Relaxed structures: Sn(100) on MgO(001) (rock salt structure)

The metal film is strained to fit the substrate, and the learned potential PET-MAD placed it. DFT then relaxed the substrate's upper half and the film's two nearest planes, with the rest of the film rigid.

The strained film alone (40 Sn atoms), relaxed in r2SCAN+rVV10:
40
Lattice="2.9665 5.9329 0 -11.8659 5.9329 0 0 0 29.7619" pbc="T T F"
Sn -0.246 5.801 13.913
Sn -1.94 8.206 14.897
Sn -2.584 4.2 15.023
Sn -0.977 1.699 15.079
Sn -6.219 8.878 15.117
Sn -4.415 6.516 15.178
Sn -8.631 7.096 15.24
Sn -8.035 11.244 15.193
Sn 1.402 3.587 15.275
Sn -6.765 4.692 15.281
Sn -0.443 6.217 16.91
Sn -1.097 2.055 18.024
Sn -5.031 2.572 17.984
Sn -2.758 4.509 18.005
Sn -11.133 5.665 18.094
Sn -4.563 6.853 18.074
Sn -6.373 9.211 18.06
Sn 1.14 4.091 18.241
Sn -6.92 5.02 18.2
Sn -8.815 7.53 18.182
Sn -0.811 1.775 21.066
Sn -6.299 4.148 21.066
Sn -2.591 4.148 21.066
Sn 0.227 5.334 21.066
Sn -8.079 6.521 21.066
Sn -4.371 6.521 21.066
Sn -1.552 7.707 21.066
Sn -9.859 8.894 21.066
Sn -6.15 8.894 21.066
Sn -7.93 11.267 21.066
Sn -1.256 2.368 23.999
Sn -5.854 3.555 23.999
Sn -3.036 4.741 23.999
Sn 0.672 4.741 23.999
Sn -11.342 5.928 23.999
Sn -7.634 5.928 23.999
Sn -4.816 7.114 23.999
Sn -1.107 7.114 23.999
Sn -9.414 8.301 23.999
Sn -6.595 9.487 23.999

The substrate's slab alone (40 Mg and 40 O atoms), relaxed in r2SCAN+rVV10:
80
Lattice="2.9665 5.9329 0 -11.8659 5.9329 0 0 0 29.7619" pbc="T T F"
Mg 0 0 5.54
O -1.483 1.483 5.5
Mg -5.933 2.966 5.54
Mg -2.966 2.966 5.54
Mg 0 2.966 5.54
O -7.416 4.45 5.5
O -4.45 4.45 5.5
O -1.483 4.45 5.5
O 1.483 4.45 5.5
Mg -8.899 5.933 5.54
Mg -5.933 5.933 5.54
Mg -2.966 5.933 5.54
Mg 0 5.933 5.54
O -10.383 7.416 5.5
O -7.416 7.416 5.5
O -4.45 7.416 5.5
O -1.483 7.416 5.5
Mg -8.899 8.899 5.54
Mg -5.933 8.899 5.54
O -7.416 10.383 5.5
O 0 0 7.622
Mg -1.483 1.483 7.622
O -5.933 2.967 7.622
O -2.966 2.966 7.622
O 0 2.966 7.622
Mg -7.416 4.45 7.622
Mg -4.45 4.45 7.622
Mg -1.483 4.45 7.622
Mg 1.483 4.45 7.622
O -8.899 5.933 7.622
O -5.933 5.933 7.622
O -2.966 5.933 7.622
O 0 5.933 7.622
Mg -10.383 7.416 7.622
Mg -7.416 7.416 7.622
Mg -4.45 7.416 7.622
Mg -1.483 7.416 7.622
O -8.899 8.899 7.622
O -5.933 8.899 7.622
Mg -7.416 10.383 7.622
Mg 0 0 9.72
O -1.483 1.483 9.72
Mg -5.933 2.967 9.72
Mg -2.966 2.966 9.72
Mg 0 2.966 9.72
O -7.416 4.45 9.72
O -4.45 4.45 9.72
O -1.483 4.45 9.72
O 1.483 4.45 9.72
Mg -8.899 5.933 9.72
Mg -5.933 5.933 9.72
Mg -2.966 5.933 9.72
Mg 0 5.933 9.72
O -10.383 7.416 9.72
O -7.416 7.416 9.72
O -4.45 7.416 9.72
O -1.483 7.416 9.72
Mg -8.899 8.899 9.72
Mg -5.933 8.899 9.72
O -7.416 10.383 9.72
O 0 0 11.841
Mg -1.483 1.483 11.801
O -5.933 2.966 11.841
O -2.967 2.966 11.841
O 0 2.966 11.841
Mg -7.416 4.45 11.801
Mg -4.45 4.45 11.801
Mg -1.483 4.45 11.801
Mg 1.483 4.45 11.801
O -8.9 5.933 11.841
O -5.933 5.933 11.841
O -2.967 5.933 11.841
O 0 5.933 11.841
Mg -10.383 7.416 11.801
Mg -7.416 7.416 11.801
Mg -4.45 7.416 11.801
Mg -1.483 7.416 11.801
O -8.899 8.899 11.841
O -5.933 8.899 11.841
Mg -7.416 10.383 11.801

The strained film alone (40 Sn atoms), relaxed in r2SCAN+rVV10:
40
Lattice="2.9665 5.9329 0 -11.8659 5.9329 0 0 0 29.7619" pbc="T T F"
Sn -0.932 1.385 14.086
Sn 1.498 3.091 14.075
Sn -2.712 3.759 14.086
Sn -6.808 4.278 14.075
Sn -0.282 5.464 14.075
Sn -4.492 6.132 14.086
Sn -8.588 6.651 14.075
Sn -2.062 7.838 14.075
Sn -6.272 8.505 14.086
Sn -8.052 10.878 14.086
Sn -1.652 2.363 16.909
Sn -6.074 3.312 16.904
Sn 0.453 4.499 16.904
Sn -3.432 4.736 16.909
Sn -7.854 5.685 16.904
Sn -11.738 5.922 16.909
Sn -1.327 6.872 16.904
Sn -5.212 7.109 16.909
Sn -9.633 8.058 16.904
Sn -6.992 9.482 16.909
Sn -1.116 1.65 19.944
Sn -6.604 4.023 19.944
Sn -2.896 4.023 19.944
Sn -0.077 5.209 19.944
Sn -8.384 6.396 19.944
Sn -4.676 6.396 19.944
Sn -1.857 7.583 19.944
Sn -10.164 8.769 19.944
Sn -6.455 8.769 19.944
Sn -8.235 11.142 19.944
Sn -1.561 2.243 22.878
Sn -6.159 3.43 22.878
Sn -3.341 4.616 22.878
Sn 0.368 4.616 22.878
Sn -7.939 5.803 22.878
Sn -5.12 6.989 22.878
Sn -1.412 6.989 22.878
Sn -9.718 8.176 22.878
Sn -6.9 9.362 22.878
Sn -8.68 11.736 22.878
